Relaxed structures: amorphous Si50La35Ti15 oxide

A learned potential made each cell by melting and quenching, and DFT then relaxed it at 0 K.

A cell of the glass, with its volume free (La12O64Si18Ti5), relaxed in r2SCAN+rVV10:
99
Lattice="11.1071 0 0 0 11.1071 0 0 0 11.1071" pbc="T T T"
La 5.452 4.646 0.111
O 5.677 10.739 0.138
Si 5.687 9.134 0.234
Si 6.202 1.14 0.312
La 2.659 2.291 0.288
O 5.028 2.204 0.425
La 9.334 1.896 0.472
O 1.426 5.565 0.625
Si 2.83 8.934 0.567
O 2.255 10.48 0.621
O 3.841 6.271 0.743
O 10.949 0.211 0.761
Si 11.023 5.112 0.95
O 10.989 3.532 1.369
O 6.892 5.949 1.402
O 7.271 1.067 1.533
O 8.362 3.764 1.727
O 3.25 3.956 1.707
Si 2.756 5.484 1.658
Si 1.091 11.007 1.727
O 5.747 8.857 1.872
O 3.165 8.529 2.126
O 10.444 5.729 2.329
O 1.809 1.192 2.367
Si 7.299 4.816 2.414
O 5.842 4.028 2.643
O 0.856 9.93 2.883
Ti 9.801 3.981 3.037
Si 4.562 8.553 3.025
O 9.916 2.012 3.066
O 2.286 6.067 3.108
O 4.53 1.575 3.408
La 6.486 0.004 3.5
La 0.455 7.703 3.451
Si 5.39 2.895 3.736
O 8.132 5.059 3.79
O 9.319 8.044 3.837
O 4.481 9.919 3.934
O 4.904 7.334 4.018
O 9.11 10.756 4.059
O 6.866 2.308 4.169
Si 9.997 1.035 4.346
La 2.545 0.349 4.43
O 10.545 4.342 4.658
Si 8.948 9.269 4.796
O 4.666 3.704 4.98
O 0.289 0.765 5.081
O 7.348 9.142 5.141
O 2.059 8.823 5.267
La 3.181 6.239 5.387
La 7.231 6.634 5.395
O 9.136 1.797 5.51
O 0.641 6.414 5.837
O 6.265 0.571 5.907
Ti 7.367 2 6.04
Si 10.618 5.227 6.012
O 9.919 9.133 6.099
O 6.974 3.8 6.374
Si 5.388 4.124 6.432
O 5.261 5.729 6.385
O 9.368 6.244 6.39
Si 2.315 8.968 6.856
O 2.129 1.946 7.023
La 5.657 9.652 6.969
O 2.951 10.519 7.138
O 10.781 4.094 7.176
Ti 10.482 7.742 7.236
O 3.535 7.984 7.296
La 10.546 1.628 7.498
O 2.631 5.029 7.488
O 4.721 3.248 7.583
O 8.077 1.568 7.725
O 6.801 7.748 7.692
O 1.013 8.62 7.778
Si 2.382 0.714 8.074
Ti 2.986 3.459 8.26
O 0.943 0.209 8.621
O 9.536 8.249 8.645
O 6.727 10.58 8.612
O 10.837 6.276 8.73
Si 7.78 0.595 8.985
Ti 10.839 4.291 9.09
O 3.306 1.342 9.213
Si 6.78 7.203 9.227
O 9.703 2.99 9.419
O 1.199 3.311 9.356
La 3.059 6.569 9.446
O 9.257 0.18 9.525
O 5.449 6.303 9.467
O 8.123 6.328 9.568
O 3.506 4.185 9.878
Si 9.669 6.826 9.873
La 10.993 9.646 10.053
O 7.162 1.59 10.16
O 6.739 8.395 10.395
O 10.113 5.281 10.727
O 1.75 8.138 10.82
O 4.187 8.791 10.776
O 10.065 7.812 11.073

A cell of the glass, with its volume free (La12O64Si17Ti6), relaxed in r2SCAN+rVV10:
99
Lattice="11.1055 0 0 0 11.1055 0 0 0 11.1055" pbc="T T T"
O 9.199 2.519 0.003
O 1.356 2.21 0.212
O 7.659 4.698 0.217
O 5.073 3.939 0.346
O 1.175 6.317 0.361
Ti 5.461 2.038 0.641
Si 9.674 9.434 0.922
O 10.756 8.241 1.197
O 10.446 10.847 1.321
Ti 2.726 5.774 1.38
O 4.71 6.862 1.429
O 3.798 1.912 1.493
O 2.016 10.366 1.513
O 8.257 9.493 1.665
O 6.696 2.413 1.819
O 1.624 4.231 1.76
Ti 2.164 2.476 1.895
La 9.162 1.936 2.231
O 9.765 4.305 2.155
O 7.478 6.923 2.255
Si 0.718 10.899 2.276
La 6.204 4.908 2.404
O 2.195 7.046 2.509
La 3.68 8.931 2.57
O 5.747 9.842 2.607
O 0.785 1.381 2.689
O 3.818 4.825 2.747
Si 7.299 9.994 2.889
O 7.805 0.382 3.29
Si 9.58 5.172 3.496
O 9.857 6.773 3.554
O 0.348 10.053 3.63
O 2.912 2.657 3.933
Ti 7.935 7.29 3.948
O 8.056 5.04 4.111
Si 3.706 4.128 4.22
O 7.815 9.132 4.197
O 9.511 2.268 4.619
O 10.744 4.622 4.56
La 1.201 6.722 4.608
O 6.031 6.92 4.599
O 5.243 4.037 4.694
O 3.475 7.844 4.684
O 2.645 4.885 5.188
Si 0.527 10.213 5.276
O 1.852 0.08 5.409
Ti 2.217 1.866 5.505
Si 10.396 3.309 5.477
La 8.235 0.414 5.588
Si 4.759 7.438 5.561
O 0.741 8.686 5.784
O 8.432 7.095 5.903
O 0.704 2.742 6.015
O 10.357 10.786 6.063
La 6.715 5.243 6.35
O 5.253 8.775 6.352
O 6.079 0.186 6.651
O 3.382 2.392 6.71
O 9.504 3.915 6.704
O 4.599 6.256 6.666
O 7.056 2.99 7.063
O 1.335 6.54 7.22
Si 8.51 7.888 7.303
O 7.67 9.374 7.265
Si 6.052 9.796 7.256
La 2.701 4.723 7.594
O 9.042 1.489 7.715
Si 8.562 3.005 7.684
Ti 0.863 8.187 7.735
O 9.983 8.406 7.774
O 2.171 9.348 7.876
La 5.218 1.809 8.218
O 7.703 6.939 8.33
O 4.798 4.188 8.736
O 5.336 9.951 8.748
La 9.756 10.697 8.838
O 1.161 3.39 9.044
O 8.568 3.873 9.055
O 0.713 0.638 9.369
O 3.156 1.523 9.455
Si 1.604 1.971 9.689
O 0.785 8.416 9.784
O 7.568 10.862 9.751
La 2.603 10.201 9.915
O 5.465 6.354 10.148
O 6.636 2.41 10.159
Si 4.657 4.873 10.196
Si 6.188 10.247 10.189
O 10.154 6.415 10.324
Si 7.935 3.341 10.489
O 3.148 5.323 10.524
O 9.319 9.116 10.506
La 7.969 6.935 10.646
Si 0.166 7.447 10.93
O 6.148 8.71 10.885
O 5.243 0.202 10.976
La 11.045 4.306 11.032
O 3.564 8.427 10.973
Si 4.909 7.597 11.089

A cell of the glass, with its volume free (La12O62Si17Ti5), relaxed in r2SCAN+rVV10:
96
Lattice="11.0717 0 0 0 11.0717 0 0 0 11.0717" pbc="T T T"
La 5.578 5.802 0.021
O 3.313 4.697 0.278
O 0.803 5.703 0.272
Si 8.696 3.239 0.433
Si 10.29 5.576 0.558
Si 0.787 9.934 0.88
O 10.648 11.008 0.866
La 2.58 2.448 1.05
O 9.957 4.04 1.133
O 7.402 4.118 1.124
O 8.534 1.818 1.162
O 6.062 7.565 1.207
O 7.797 9.97 1.209
O 5.542 2.24 1.355
O 2.12 10.62 1.532
Ti 8.965 0.13 1.647
O 0.209 8.663 1.658
O 9.992 6.377 1.979
O 4.732 9.962 1.982
Si 6.27 3.452 2.172
O 5.217 4.681 2.392
Si 3.344 10.426 2.65
O 1.172 2.795 2.796
Si 10.618 7.712 2.752
O 3.479 0.96 3.116
La 6.852 8.592 3.084
O 8.673 0.325 3.436
O 7.039 3.031 3.502
O 9.386 8.381 3.535
La 9.073 4.439 3.606
O 0.844 7.199 3.596
Ti 4.636 5.755 3.915
O 2.842 9.597 3.915
O 7.428 6.203 4.005
O 4.952 7.473 4.142
Si 0.813 2.581 4.32
O 10.278 2.21 4.427
O 2.968 5.738 4.488
Si 3.352 1.459 4.681
Si 9.418 0.821 4.786
O 3.842 2.989 4.798
Ti 0.877 5.864 4.841
O 10.19 5.944 5.042
O 1.692 1.38 5.079
O 1.003 3.983 5.121
O 10.449 10.715 5.157
O 7.075 9.664 5.282
O 5.52 5.039 5.43
Si 7.065 5.63 5.481
O 4.308 0.626 5.653
La 6.287 2.24 5.685
O 8.022 4.364 5.772
La 3.34 8.467 5.761
La 9.174 8.402 5.917
O 8.437 1.214 5.983
O 1.478 6.493 6.473
O 0.417 8.826 6.45
Ti 0.696 10.777 6.54
O 7.277 6.772 6.636
La 3.164 4.437 6.686
Si 6.662 9.952 6.835
O 2.407 10.386 6.995
O 5.421 8.894 7.136
O 6.216 0.352 7.382
O 4.169 6.564 7.361
Si 0.638 7.536 7.44
O 4.881 3.076 7.608
O 8.027 9.641 7.693
O 10.843 0.319 7.846
O 10.257 7.015 7.797
O 2.252 2.534 7.913
O 7.373 2.91 7.851
Ti 5.752 7.108 7.869
La 3.82 0.657 8.156
O 10.886 3.589 8.18
La 9.095 4.916 8.256
La 8.566 0.958 8.465
Si 6.095 3.608 8.532
O 1.778 7.976 8.453
O 6.314 5.211 8.635
Si 1.207 3.285 8.92
O 1.942 4.868 9.089
O 5.868 7.593 9.576
O 3.69 9.522 9.608
Si 2.447 8.542 9.805
O 8.749 3.084 9.944
O 5.785 3.222 10.09
O 6.659 0.704 10.296
O 1.191 2.641 10.387
O 9.311 5.872 10.428
O 2.886 7.1 10.524
O 1.227 9.346 10.516
O 4.096 1.219 10.56
Si 2.218 5.577 10.561
Si 5.586 1.767 10.837
La 5.723 9.529 10.932

A cell of the glass, with its volume free (La12O62Si17Ti5), relaxed in r2SCAN+rVV10:
96
Lattice="11.0015 0 0 0 11.0015 0 0 0 11.0015" pbc="T T T"
O 2.645 6.027 0.505
Si 2.994 10.092 0.731
O 1.651 0.012 0.803
O 6.657 0.879 0.833
Si 1.534 4.926 0.911
O 8.604 7.357 1.063
O 6.519 9.26 1.126
O 4.293 0.003 1.264
La 4.767 2.68 1.254
Ti 10.745 0.099 1.526
Si 5.854 10.617 1.606
O 0.365 5.716 1.683
O 3.055 8.795 1.726
O 2.436 3.836 1.819
O 10.034 1.712 1.912
O 8.703 4.551 1.916
Ti 9.614 6.181 1.929
O 9.216 10.145 1.875
O 6.713 2.95 2.462
Si 7.476 4.276 2.959
La 7.348 8.234 3.191
O 0.584 10.732 3.225
O 6.088 10.864 3.18
O 6.566 5.553 3.312
Si 3.351 8.414 3.284
La 8.282 0.98 3.382
O 3.871 2.367 3.411
Si 2.63 3.414 3.412
O 9.29 6.844 3.541
O 4.857 7.949 3.636
O 1.235 2.719 3.849
O 2.298 7.321 3.84
O 3.007 9.817 4.139
O 3.071 4.739 4.246
O 8.246 3.752 4.397
Si 1.514 10.458 4.466
O 0.353 5.04 4.559
O 8.243 10.011 4.642
Ti 1.715 5.996 4.988
O 6.797 1.722 5.24
La 5.052 5.958 5.162
La 4.733 0.532 5.253
O 2.002 0.78 5.304
Si 1.068 2.149 5.357
La 9.514 5.809 5.6
O 7.227 7.233 5.589
O 0.708 9.655 5.586
O 10.505 1.758 5.684
Si 7.395 3.127 5.704
O 0.555 7.095 6.086
O 6.372 4.246 6.194
O 1.721 3.081 6.442
O 9.414 8.409 6.362
Ti 7.97 9.847 6.409
O 6.15 10.064 6.37
Si 10.995 8.553 6.465
O 2.785 5.831 6.633
O 8.514 2.931 6.899
Si 9.655 1.731 7.125
O 8.903 0.286 7.15
Si 7.117 7.188 7.214
O 5.661 6.587 7.514
O 4.095 0.448 7.627
O 3.355 8.26 7.583
O 8.155 5.999 7.744
O 10.514 4.977 7.851
O 4.502 3.102 8.019
Si 2.918 6.796 7.956
O 7.452 8.538 8.022
O 0.349 8.951 8.029
O 10.589 2 8.415
La 1.697 4.008 8.434
Si 4.023 1.702 8.637
La 5.093 9.324 8.64
La 6.298 4.365 8.726
Si 9.409 5.639 8.793
O 1.502 6.791 8.86
O 3.694 5.716 8.956
O 2.56 1.89 9.321
Si 0.365 7.861 9.293
O 9.918 7.091 9.359
La 1.127 10.982 9.383
O 7.049 10.648 9.551
O 7.485 2.362 9.807
O 5.056 1.401 9.931
O 8.688 4.765 9.904
Si 6.655 1.05 10.164
O 3.191 9.824 10.159
O 5.218 7.543 10.325
O 0.335 8.825 10.546
O 10.213 0.335 10.681
O 0.831 4.056 10.724
Ti 4.284 6.136 10.679
La 8.651 9.211 10.685
La 9.671 2.79 10.786
O 5.234 4.577 10.93

A cell of the glass, with its volume free (La12O62Si17Ti5), relaxed in r2SCAN+rVV10:
96
Lattice="10.8831 0 0 0 10.8831 0 0 0 10.8831" pbc="T T T"
O 7.8 1.065 0.112
Si 3.056 4.423 0.345
O 6.138 6.696 0.294
O 10.371 8.523 0.53
O 10.823 6.028 0.764
O 8.427 5.302 1.012
Ti 9.194 7.081 1.021
Ti 6.657 4.704 1.053
O 7.5 9.531 1.145
La 1.174 1.737 1.223
O 4.467 4.139 1.237
O 1.375 10.13 1.153
Si 8.245 0.037 1.315
O 9.876 0.086 1.32
O 10.142 3.177 1.284
O 3.323 0.773 1.375
La 5.496 1.692 1.383
O 1.961 4.538 1.627
O 3.672 8.808 1.624
Si 10.828 9.64 1.654
O 7.315 3.319 1.996
Si 0.823 5.632 2.095
O 1.534 7.105 2.234
La 5.978 8.119 2.252
Si 3.541 10.341 2.279
O 8.51 7.515 2.555
Ti 9.197 3.879 2.72
O 7.767 0.691 2.754
O 6.195 5.519 2.785
O 5.076 10.597 2.848
O 3.867 6.484 2.867
Ti 4.267 4.776 3.187
O 10.664 5.07 3.17
O 10.659 9.284 3.201
O 4.373 2.573 3.439
Ti 2.823 7.955 3.393
O 1.696 1.912 3.517
O 2.61 9.95 3.582
O 9.52 2.407 3.864
O 8.223 4.797 4.119
Si 8.48 1.182 4.165
Si 2.928 2.698 4.232
O 2.771 4.325 4.244
Si 6.78 5.412 4.49
O 4.43 8.314 4.5
O 6.724 7.11 4.654
O 1.717 7.486 4.708
La 8.985 8.522 4.72
O 5.244 4.836 4.843
O 9.333 0.017 4.898
O 6.729 9.538 5.023
La 0.922 0.136 5.091
O 7.371 1.752 5.199
La 5.331 0.711 5.293
Si 5.78 8.282 5.352
O 3.192 2.02 5.69
O 7.051 5.261 6.248
Si 1.108 7.577 6.169
O 0.018 8.781 6.272
O 0.473 6.135 6.534
O 0.384 1.782 6.566
La 9.358 2.864 6.772
O 5.403 8.003 6.925
O 8.528 7.412 7.045
La 4.665 5.394 7.126
O 2.394 10.689 7.084
O 2.35 7.948 7.159
Si 7.878 5.99 7.431
O 5.49 10.587 7.371
O 2.553 4.904 7.626
La 2.281 2.364 7.889
Si 1.024 5.387 7.897
O 4.98 3.316 7.998
O 8.847 4.87 8.031
Si 2.417 9.382 7.994
O 0.36 3.915 8.112
Si 5.303 9.215 8.122
O 7.241 1.966 8.539
O 6.641 6.201 8.564
La 9.864 8.692 8.673
O 3.817 9.1 8.832
O 8.725 10.584 8.856
O 0.597 6.374 9.109
O 1.239 9.334 9.099
Si 5.872 2.669 9.194
O 9.659 2.132 9.292
O 6.298 8.684 9.301
Si 8.378 1.149 9.432
Si 6.819 7.238 9.828
O 5.019 1.612 10.034
La 9.893 4.35 10.105
O 8.436 7.293 10.105
O 6.476 3.793 10.279
O 2.4 3.15 10.436
O 3.195 5.806 10.449
La 2.032 7.771 10.78
